Relaxed structures from a DFT study of P substituting for Mo at the (103)[010] symmetric tilt grain boundary in C11b MoSi2

They can include metastable forms and reference structures, such as a clean host or a free molecule. Learned potentials proposed many of the starting structures, and made any amorphous part.

A periodic cell (Mo59PSi120), relaxed in r2SCAN with the first 15 atoms held:
180
Lattice="8.0044 6.1925 0 -8.0044 6.1925 0 0 0 24.2458" pbc="T T T"
Si -2.401 2.335 0
Si 0.8 2.334 0
Mo -4.002 4.344 0
Mo -0.8 4.344 0
Mo 2.401 4.343 0
Mo 5.603 4.344 0
Si -5.603 6.363 0
Si -2.401 6.364 0
Si 0.8 6.364 0
Si 4.002 6.364 0
Si 7.204 6.364 0
Si -4.002 8.527 0
Si -0.8 8.527 0
Si 2.401 8.527 0
Mo 0.8 10.536 0
Mo -0.772 1.863 2.014
Si -2.387 3.918 2.015
Si 0.815 3.918 2.015
Si 4.017 3.918 2.015
Si -7.189 5.997 2.013
Si -3.987 5.998 2.012
Si -0.785 5.998 2.012
Si 2.418 5.998 2.013
Si 5.619 5.997 2.014
Mo -5.574 8.055 2.013
Mo -2.371 8.055 2.014
Mo 0.831 8.055 2.014
Mo 4.032 8.055 2.015
Si -0.786 10.111 2.016
Si 2.416 10.111 2.015
Si 0.813 1.44 4.019
Si -3.986 3.524 4.044
Si -0.785 3.525 4.043
Si 2.418 3.525 4.043
Mo -5.588 5.583 4.024
Mo -2.386 5.582 4.027
Mo 0.818 5.583 4.024
Mo 4.02 5.583 4.028
Si -3.988 7.632 4.018
Si -0.783 7.632 4.019
Si 2.419 7.632 4.02
Si 5.619 7.63 4.022
Si -2.384 9.718 4.044
Si 0.817 9.717 4.044
Mo -0.785 11.775 4.029
Mo -2.386 3.099 6.045
Mo 0.81 3.101 6.04
Si -3.991 5.155 6.03
Si -0.78 5.156 6.031
Si 2.415 5.158 6.031
Si 5.618 5.153 6.038
Si -2.386 7.243 6.048
Mo -3.988 9.293 6.038
Mo -0.782 9.294 6.042
Mo 2.417 9.294 6.045
Si 0.817 11.349 6.033
Si -0.784 1.041 6.068
Si -5.593 7.24 6.053
Si 0.822 7.24 6.057
Si 4.019 7.235 6.068
Si 2.394 2.689 8.031
Mo -3.995 6.817 8.05
Mo -0.779 6.813 8.043
Si -2.381 8.87 8.049
Si -0.788 2.67 8.058
Si -2.386 4.736 8.058
Si -5.601 4.759 8.079
Si 0.834 4.756 8.085
Si 4.007 4.762 8.079
Mo -7.19 6.813 8.063
Mo 2.42 6.819 8.063
Mo 5.618 6.802 8.081
Si 0.82 8.868 8.054
Si 4.015 8.86 8.057
Si -0.776 10.956 8.078
Mo 2.385 4.358 10.048
Si -2.393 6.351 9.955
Si -4.092 8.558 9.997
Si -2.393 2.28 10.103
Si 0.824 2.291 10.092
Mo -3.997 4.329 10.071
Mo -0.777 4.334 10.077
Si -5.582 6.401 10.102
Si 0.807 6.41 10.091
Si 4.005 6.366 10.123
Si 7.229 6.403 10.101
Si -0.743 8.515 10.051
Si 2.418 8.475 10.086
Mo -2.366 10.53 10.063
Mo 0.827 10.542 10.093
Mo -0.789 1.869 12.123
Si 0.865 3.842 12.121
Si -2.396 3.898 12.122
Si -4.11 5.895 12.122
Si -0.647 5.865 12.124
Si -7.196 6.025 12.123
Si 2.411 6.015 12.121
Si 5.583 6.011 12.125
P -2.352 7.269 12.123
Mo -5.593 8.039 12.124
Mo 0.813 8.059 12.123
Mo 3.998 8.064 12.123
Si -3.276 9.387 12.123
Si -0.856 9.988 12.124
Si 2.39 10.044 12.122
Si -2.413 2.281 14.143
Si -5.606 6.401 14.145
Si 3.986 6.366 14.122
Si 7.207 6.403 14.146
Si 0.802 2.292 14.155
Mo -4.032 4.329 14.171
Mo -0.81 4.335 14.172
Mo 5.605 4.337 14.188
Mo 2.354 4.359 14.196
Si 0.785 6.411 14.155
Si -0.77 8.513 14.192
Si 2.396 8.474 14.158
Si -4.116 8.56 14.249
Mo 0.79 10.543 14.15
Si -2.419 6.351 14.291
Mo 0.789 0.62 16.183
Si -0.814 2.67 16.188
Si 2.368 2.688 16.215
Si -2.413 4.736 16.187
Si -5.626 4.759 16.166
Si 0.808 4.756 16.162
Si 3.981 4.762 16.168
Mo -4.023 6.817 16.197
Mo -0.806 6.812 16.202
Mo 2.393 6.819 16.183
Mo 5.591 6.803 16.166
Si -2.408 8.87 16.197
Si 0.792 8.868 16.19
Si 3.989 8.86 16.187
Si -0.803 10.955 16.167
Si -0.815 1.042 18.178
Mo -2.416 3.099 18.2
Mo 0.782 3.101 18.206
Mo 3.988 3.101 18.208
Si -4.02 5.155 18.215
Si -0.811 5.156 18.215
Si 2.385 5.158 18.215
Si 5.589 5.153 18.207
Si -5.623 7.24 18.194
Si -2.416 7.243 18.197
Si 0.792 7.24 18.188
Si 3.989 7.235 18.178
Mo -0.81 9.294 18.204
Mo 2.389 9.294 18.2
Si 0.787 11.349 18.212
Si 0.783 1.44 20.227
Si -4.019 3.524 20.201
Si -0.817 3.525 20.203
Si 2.385 3.525 20.203
Mo -5.619 5.583 20.221
Mo -2.417 5.582 20.219
Mo 0.786 5.584 20.222
Mo 3.988 5.583 20.218
Mo 7.188 5.582 20.217
Si -4.018 7.632 20.229
Si -0.813 7.631 20.227
Si 2.389 7.632 20.225
Si 5.588 7.63 20.224
Si -2.416 9.719 20.202
Si 0.786 9.717 20.202
Mo -0.831 1.863 22.231
Mo 2.371 1.863 22.233
Si -2.416 3.918 22.231
Si 0.786 3.918 22.231
Si 3.988 3.918 22.23
Si -7.22 5.997 22.232
Si -4.018 5.998 22.234
Si -0.816 5.998 22.233
Si 2.387 5.998 22.232
Si 5.589 5.997 22.232
Mo -2.432 8.055 22.232
Mo 0.771 8.055 22.232
Mo 3.973 8.055 22.232
Si -0.815 10.11 22.23
Si 2.387 10.11 22.231

A periodic cell (Mo59PSi120), relaxed in r2SCAN with the first 15 atoms held:
180
Lattice="8.0044 6.1925 0 -8.0044 6.1925 0 0 0 24.2458" pbc="T T T"
Si -2.401 2.335 0
Si 0.8 2.334 0
Mo -4.002 4.344 0
Mo -0.8 4.344 0
Mo 2.401 4.343 0
Mo 5.603 4.344 0
Si -5.603 6.363 0
Si -2.401 6.364 0
Si 0.8 6.364 0
Si 4.002 6.364 0
Si 7.204 6.364 0
Si -4.002 8.527 0
Si -0.8 8.527 0
Si 2.401 8.527 0
Mo 0.8 10.536 0
Mo -0.787 1.86 2.024
Si -2.394 3.916 2.019
Si 0.807 3.915 2.017
Si 4.009 3.915 2.017
Si -7.198 5.996 2.017
Si -3.994 5.996 2.016
Si -0.792 5.996 2.016
Si 2.411 5.996 2.017
Si 5.611 5.997 2.017
Mo -5.59 8.052 2.021
Mo -2.387 8.052 2.025
Mo 0.815 8.052 2.021
Mo 4.016 8.052 2.024
Si -0.794 10.108 2.018
Si 2.409 10.107 2.017
Si 0.807 1.434 4.025
Si 2.411 3.518 4.048
Mo -5.594 5.576 4.038
Mo -2.394 5.576 4.044
Mo 0.807 5.576 4.038
Mo 4.009 5.575 4.04
Si -3.994 7.628 4.025
Si -0.794 7.628 4.025
Si 2.41 7.626 4.025
Si 5.611 7.625 4.027
Si -2.393 9.715 4.05
Si 0.806 9.711 4.048
Mo -0.792 11.768 4.04
Si -3.995 3.516 4.052
Si -0.792 3.516 4.052
Si -3.994 5.146 6.041
Si -0.795 5.146 6.04
Si 2.401 5.147 6.033
Si 0.815 11.339 6.033
Si -0.794 1.031 6.078
Mo -2.395 3.081 6.069
Mo 0.808 3.087 6.055
Si 5.61 5.145 6.054
Si -5.591 7.233 6.062
Si -2.394 7.233 6.082
Si 0.804 7.232 6.062
Si 4.012 7.224 6.078
Mo -3.996 9.286 6.071
Mo -0.793 9.286 6.071
Mo 2.407 9.279 6.056
Si -0.783 2.673 8.06
Si 2.408 2.654 8.068
Si -2.395 4.743 8.088
Si 3.934 4.742 8.068
Si -5.587 4.754 8.073
Si 0.798 4.753 8.073
Mo -7.189 6.804 8.085
Mo -3.999 6.794 8.077
Mo -0.791 6.794 8.078
Mo 2.4 6.805 8.084
Mo 5.61 6.786 8.093
Si -2.394 8.831 8.082
Si 0.806 8.846 8.069
Si 3.996 8.865 8.061
Si -0.719 10.934 8.068
P 5.609 5.057 10.043
Si -2.396 2.316 10.102
Si 0.835 2.309 10.106
Mo -4.009 4.33 10.087
Mo -0.776 4.33 10.086
Mo 2.391 4.324 10.113
Si -5.565 6.414 10.104
Si -2.396 6.378 10.109
Si 0.773 6.414 10.104
Si 3.863 6.491 10.118
Si 7.353 6.492 10.117
Si -3.946 8.504 10.108
Si -0.849 8.505 10.107
Si 2.378 8.502 10.107
Mo 0.825 10.517 10.116
Mo -0.782 1.884 12.124
Si 3.942 3.833 12.129
Si -2.4 3.878 12.128
Si 0.817 3.879 12.143
Si -4.005 6.007 12.125
Si -0.796 6.006 12.124
Si 2.407 6.002 12.149
Mo -5.612 8.031 12.132
Mo -2.4 8.002 12.124
Mo 0.812 8.032 12.132
Mo 3.986 8.077 12.124
Si -0.74 10.026 12.128
Si 2.387 10.071 12.145
Si -7.207 6.002 12.15
Si 5.604 6.148 12.164
Mo 5.601 4.363 13.998
Mo -0.802 4.335 14.15
Si -2.404 6.384 14.141
Si -4.008 8.464 14.137
Si -0.798 8.463 14.137
Si -2.405 2.288 14.152
Si 0.802 2.283 14.156
Mo -4.012 4.335 14.151
Mo 2.399 4.329 14.182
Si -5.605 6.389 14.16
Si 0.797 6.388 14.159
Si 3.974 6.402 14.16
Si 7.228 6.402 14.16
Si 2.394 8.475 14.156
Mo 0.794 10.521 14.185
Mo 0.795 0.616 16.17
Si -0.802 2.674 16.186
Si 2.397 2.671 16.187
Si -5.605 4.757 16.167
Si -2.406 4.76 16.159
Si 0.794 4.757 16.167
Si 3.996 4.757 16.156
Mo -4.002 6.815 16.163
Mo -0.808 6.814 16.163
Mo 2.4 6.807 16.169
Mo 5.599 6.795 16.155
Si -2.405 8.868 16.173
Si 0.797 8.863 16.187
Si 3.995 8.866 16.187
Si -0.802 10.949 16.156
Si -0.807 1.044 18.176
Mo -2.406 3.097 18.185
Mo 0.795 3.098 18.191
Mo 4.003 3.099 18.18
Si -4.007 5.154 18.206
Si -0.806 5.154 18.206
Si 2.397 5.152 18.205
Si 5.598 5.154 18.203
Si -5.607 7.238 18.177
Si -2.407 7.238 18.176
Si 0.794 7.238 18.176
Si 3.998 7.236 18.175
Mo -0.81 9.292 18.18
Mo 2.398 9.291 18.191
Si 0.794 11.345 18.205
Si 0.795 1.439 20.22
Si -4.009 3.524 20.196
Si -0.807 3.524 20.195
Si 2.396 3.525 20.194
Mo -5.608 5.583 20.208
Mo -2.407 5.582 20.207
Mo 0.794 5.583 20.209
Mo 3.997 5.582 20.208
Mo 7.197 5.582 20.208
Si -4.008 7.632 20.219
Si -0.807 7.632 20.219
Si 2.395 7.632 20.22
Si 5.597 7.632 20.22
Si -2.408 9.718 20.195
Si 0.793 9.717 20.194
Mo -0.813 1.863 22.225
Mo 2.389 1.863 22.224
Si -2.408 3.919 22.227
Si 0.795 3.918 22.227
Si 3.996 3.918 22.227
Si -7.211 5.999 22.228
Si -4.009 5.999 22.228
Si -0.807 5.999 22.228
Si 2.395 5.999 22.228
Si 5.596 5.999 22.229
Mo -2.414 8.055 22.224
Mo 0.787 8.056 22.224
Mo 3.989 8.056 22.225
Si -0.806 10.111 22.227
Si 2.395 10.111 22.227

A periodic cell (Mo59PSi120), relaxed in r2SCAN with the first 15 atoms held:
180
Lattice="8.0044 6.1925 0 -8.0044 6.1925 0 0 0 24.2458" pbc="T T T"
Si -2.401 2.335 0
Si 0.8 2.334 0
Mo -4.002 4.344 0
Mo -0.8 4.344 0
Mo 2.401 4.343 0
Mo 5.603 4.344 0
Si -5.603 6.363 0
Si -2.401 6.364 0
Si 0.8 6.364 0
Si 4.002 6.364 0
Si 7.204 6.364 0
Si -4.002 8.527 0
Si -0.8 8.527 0
Si 2.401 8.527 0
Mo 0.8 10.536 0
Mo -0.778 1.859 2.022
Si -2.392 3.914 2.016
Si 0.811 3.915 2.018
Si 4.013 3.915 2.02
Si -7.195 5.995 2.018
Si -3.991 5.995 2.017
Si -0.789 5.995 2.018
Si 2.414 5.995 2.018
Si 5.614 5.996 2.019
Mo -5.578 8.053 2.023
Mo -2.379 8.053 2.029
Mo 0.819 8.053 2.022
Mo 4.024 8.051 2.022
Si -0.791 10.107 2.02
Si 2.41 10.107 2.018
Si 0.812 1.434 4.024
Si -3.992 3.515 4.05
Si -0.789 3.515 4.05
Mo -5.592 5.578 4.037
Mo -2.391 5.575 4.037
Mo 0.81 5.578 4.037
Mo 4.011 5.574 4.04
Si -3.995 7.63 4.029
Si -0.789 7.63 4.03
Si 2.408 7.626 4.024
Si 5.612 7.622 4.028
Mo -0.789 11.767 4.04
Si 2.413 3.522 4.056
Si -2.391 9.716 4.062
Si 0.81 9.714 4.056
Si -3.999 5.134 6.038
Si -0.787 5.134 6.038
Si 2.412 5.15 6.044
Si 0.806 11.343 6.044
Si -0.784 1.04 6.068
Mo -2.394 3.076 6.061
Mo 0.814 3.092 6.054
Si 5.611 5.155 6.06
Si -5.599 7.226 6.077
Si -2.392 7.191 6.055
Si 0.814 7.226 6.077
Si 4.003 7.232 6.068
Mo -3.981 9.29 6.093
Mo -0.806 9.29 6.093
Mo 2.403 9.284 6.054
Si -2.395 8.727 8.004
Si -0.786 2.664 8.065
Si 2.405 2.677 8.069
Si -5.599 4.743 8.071
Si -2.395 4.734 8.083
Si 0.809 4.743 8.071
Si 3.973 4.815 8.102
Mo -7.185 6.811 8.073
Mo -4.013 6.766 8.077
Mo -0.777 6.766 8.078
Mo 2.396 6.812 8.073
Mo 5.61 6.815 8.078
Si 0.81 8.869 8.07
Si 4 8.856 8.065
Si -0.757 11.008 8.102
P -2.396 9.799 10.047
Si 0.769 2.245 10.108
Si -2.398 2.288 10.1
Mo -4.007 4.328 10.092
Mo -0.777 4.327 10.091
Mo 2.38 4.34 10.103
Si -5.628 6.348 10.106
Si 0.834 6.347 10.106
Si 4.079 6.337 10.126
Si 7.135 6.339 10.126
Si -2.398 6.353 10.104
Si -4.144 8.357 10.086
Si -0.654 8.357 10.086
Si 2.44 8.439 10.108
Mo 0.835 10.533 10.105
Mo -0.804 1.875 12.133
Mo 2.393 1.853 12.118
Si -2.404 3.878 12.122
Si 0.786 3.871 12.137
Si -7.207 6.027 12.13
Si -4.007 6.015 12.122
Si -0.802 6.016 12.122
Si 2.398 6.029 12.128
Si 5.601 6.054 12.08
Mo -2.405 8.043 12.093
Mo 0.801 8.047 12.119
Mo 3.999 8.069 12.133
Si 2.409 10.064 12.139
Si 3.912 3.894 12.164
Si -0.721 10.088 12.162
Si -2.411 2.29 14.149
Mo -0.817 4.347 14.149
Mo 5.592 4.354 14.054
Si -5.614 6.396 14.15
Si -2.411 6.401 14.137
Si 0.791 6.397 14.148
Si 3.997 6.407 14.141
Si 7.192 6.407 14.142
Si -4.017 8.471 14.134
Si -0.803 8.471 14.134
Si 0.781 2.29 14.155
Mo -4.015 4.347 14.152
Mo 2.384 4.336 14.17
Si 2.402 8.482 14.155
Mo 0.792 10.528 14.174
Mo 0.789 0.621 16.161
Si -0.812 2.678 16.183
Si 2.389 2.678 16.182
Si -5.607 4.766 16.164
Si -2.413 4.767 16.159
Si 0.781 4.767 16.164
Si 3.987 4.761 16.152
Mo -4.011 6.821 16.16
Mo -0.815 6.821 16.16
Mo 2.389 6.812 16.16
Mo 5.591 6.802 16.158
Si -2.413 8.879 16.173
Si 0.79 8.87 16.183
Si 3.99 8.871 16.184
Si -0.808 10.954 16.153
Si -0.814 1.048 18.172
Mo -2.414 3.101 18.184
Mo 0.787 3.103 18.187
Mo 3.992 3.104 18.181
Si -4.014 5.16 18.204
Si -0.815 5.16 18.204
Si 2.389 5.157 18.201
Si 5.59 5.158 18.201
Si -5.616 7.242 18.172
Si -2.414 7.242 18.171
Si 0.788 7.242 18.172
Si 3.99 7.24 18.172
Mo -0.815 9.297 18.181
Mo 2.39 9.295 18.188
Si 0.787 11.349 18.202
Si 0.787 1.442 20.218
Si -4.016 3.527 20.194
Si -0.814 3.527 20.194
Si 2.387 3.528 20.192
Mo -5.616 5.586 20.206
Mo -2.415 5.586 20.207
Mo 0.787 5.585 20.206
Mo 3.989 5.585 20.206
Mo 7.19 5.585 20.206
Si -4.015 7.635 20.217
Si -0.813 7.635 20.217
Si 2.388 7.635 20.218
Si 5.59 7.635 20.217
Si -2.415 9.721 20.193
Si 0.787 9.721 20.193
Mo -0.825 1.865 22.224
Mo 2.376 1.864 22.224
Si -2.414 3.92 22.227
Si 0.789 3.92 22.226
Si 3.99 3.92 22.226
Si -7.217 6.001 22.227
Si -4.016 6 22.227
Si -0.812 6 22.227
Si 2.389 6 22.227
Si 5.591 6.001 22.228
Mo -2.426 8.057 22.226
Mo 0.776 8.057 22.223
Mo 3.978 8.057 22.224
Si -0.812 10.112 22.226
Si 2.389 10.112 22.226

A slab (Mo59PSi120), relaxed in r2SCAN with the first 15 atoms held:
180
Lattice="8.0044 6.1925 0 -8.0044 6.1925 0 0 0 35.27" pbc="T T F"
Si -2.403 2.334 18.648
Si 0.799 2.334 18.648
Mo -4.004 4.343 18.646
Mo -0.802 4.343 18.646
Mo 2.4 4.343 18.646
Mo 5.601 4.343 18.646
Si -5.604 6.364 18.648
Si -2.403 6.364 18.648
Si 0.799 6.364 18.648
Si 4 6.364 18.648
Si 7.202 6.364 18.648
Si -4.004 8.526 18.648
Si -0.802 8.526 18.648
Si 2.4 8.526 18.648
Mo 0.799 10.535 18.646
Si -2.404 3.866 6.496
Si 0.798 3.866 6.496
Si 3.999 3.865 6.496
Si -0.803 10.058 6.496
Si 2.398 10.058 6.496
Mo -0.8 1.833 6.613
Si -7.208 6.067 6.578
Si -4.006 6.067 6.578
Si -0.804 6.067 6.578
Si 2.398 6.067 6.578
Si 5.599 6.067 6.578
Mo -5.603 8.026 6.613
Mo -2.401 8.026 6.613
Mo 0.801 8.026 6.613
Mo 4.002 8.026 6.613
Si -2.404 2.27 8.514
Si 0.798 2.27 8.514
Mo -4.007 4.354 8.53
Mo -0.805 4.354 8.53
Mo 2.397 4.354 8.53
Mo 5.598 4.354 8.53
Si -5.606 6.412 8.54
Si -2.404 6.412 8.54
Si 0.797 6.412 8.54
Si 3.999 6.412 8.54
Si 7.201 6.412 8.54
Si -4.005 8.462 8.514
Si -0.803 8.462 8.514
Si 2.399 8.462 8.514
Mo 0.796 10.547 8.53
Si -5.607 4.767 10.54
Si -2.405 4.767 10.54
Si 0.797 4.767 10.54
Si 3.999 4.766 10.54
Si -0.804 10.959 10.54
Mo 0.797 0.63 10.582
Si -0.804 2.687 10.563
Si 2.398 2.688 10.563
Mo -4.006 6.823 10.582
Mo -0.804 6.823 10.582
Mo 2.398 6.822 10.582
Mo 5.599 6.822 10.582
Si -2.405 8.88 10.563
Si 0.797 8.88 10.563
Si 3.999 8.88 10.563
Si -0.804 1.046 12.569
Mo -2.405 3.103 12.588
Mo 0.797 3.103 12.588
Mo 3.998 3.103 12.588
Si -4.006 5.159 12.593
Si -0.804 5.159 12.593
Si 2.397 5.159 12.593
Si 5.599 5.159 12.593
Si -5.607 7.239 12.569
Si -2.405 7.239 12.569
Si 0.797 7.239 12.569
Si 3.999 7.239 12.569
Mo -0.804 9.296 12.588
Mo 2.398 9.296 12.588
Si 0.796 11.352 12.593
Si 0.796 1.441 14.615
Si -4.006 3.526 14.588
Si -0.804 3.526 14.589
Si 2.397 3.526 14.588
Mo -5.607 5.583 14.613
Mo -2.405 5.583 14.613
Mo 0.796 5.583 14.613
Mo 3.998 5.583 14.613
Mo 7.2 5.583 14.613
Si -4.006 7.634 14.615
Si -0.804 7.633 14.615
Si 2.398 7.634 14.615
Si 5.599 7.633 14.615
Si -2.405 9.719 14.589
Si 0.797 9.719 14.589
Mo -0.807 1.863 16.631
Mo 2.396 1.863 16.629
Si -2.405 3.917 16.624
Si 0.797 3.917 16.624
Si 3.998 3.917 16.624
Si -7.207 5.996 16.626
Si -4.006 5.996 16.626
Si -0.804 5.996 16.625
Si 2.398 5.996 16.626
Si 5.599 5.996 16.626
Mo -2.407 8.054 16.631
Mo 0.795 8.054 16.63
Mo 3.997 8.055 16.63
Si -0.803 10.11 16.625
Si 2.397 10.11 16.624
Mo -0.799 1.861 20.668
Mo 2.403 1.863 20.663
Si -2.4 3.918 20.666
Si 0.798 3.92 20.664
Si 4.002 3.92 20.665
Si -7.205 5.997 20.668
Si -4.001 5.996 20.665
Si -0.803 6 20.662
Si 2.403 5.999 20.666
Si 5.604 5.998 20.668
Mo -2.398 8.057 20.67
Mo 0.801 8.057 20.667
Mo 4.005 8.054 20.665
Si -0.799 10.113 20.667
Si 2.402 10.111 20.667
Si 0.798 1.438 22.68
Si -3.998 3.519 22.706
Si -0.803 3.519 22.706
Si 2.399 3.522 22.693
Mo -5.601 5.582 22.678
Mo -2.398 5.583 22.685
Mo 0.794 5.588 22.673
Mo 4.009 5.584 22.69
Mo 7.2 5.581 22.697
Si -4.001 7.631 22.674
Si -0.799 7.639 22.682
Si 2.404 7.632 22.679
Si 5.606 7.631 22.686
Si -2.398 9.721 22.703
Si 0.802 9.72 22.706
Mo -2.398 3.075 24.711
Mo 0.799 3.107 24.683
Mo 4.007 3.122 24.687
Si -3.995 5.165 24.695
Si -0.798 5.165 24.704
Si 2.354 5.175 24.654
Si 5.613 5.161 24.719
Si -2.398 7.234 24.722
Si 4.012 7.237 24.743
Si -5.6 7.252 24.713
Si 0.794 7.258 24.725
Mo -0.808 9.317 24.734
Mo 2.405 9.295 24.688
Si 0.815 11.359 24.7
Si -0.8 1.042 24.755
Si 3.861 4.779 26.605
Mo 0.813 0.638 26.709
Si -0.782 2.704 26.735
Si 2.416 2.659 26.73
Si -5.573 4.755 26.724
Si -2.391 4.774 26.746
Mo -3.99 6.832 26.702
Mo -0.799 6.849 26.739
Mo 2.417 6.811 26.709
Si -2.42 8.836 26.705
Si 0.803 8.882 26.739
Si 3.987 8.897 26.734
Si 0.786 4.742 26.752
Si -0.686 10.974 26.788
Mo 5.599 6.741 26.914
P 5.218 4.403 28.402
Mo -3.967 4.343 28.627
Mo -0.832 4.344 28.638
Mo 2.475 4.293 28.618
Si -2.399 2.383 28.685
Mo 0.874 10.499 28.666
Si 0.715 2.403 28.754
Si -5.604 6.244 28.813
Si 0.854 6.215 28.825
Si -2.426 6.543 28.819
Si 2.5 8.59 28.796
Si 7.546 6.446 28.898
Si 3.665 6.518 28.909
Si -4.347 8.209 28.942
Si -0.319 8.266 28.922
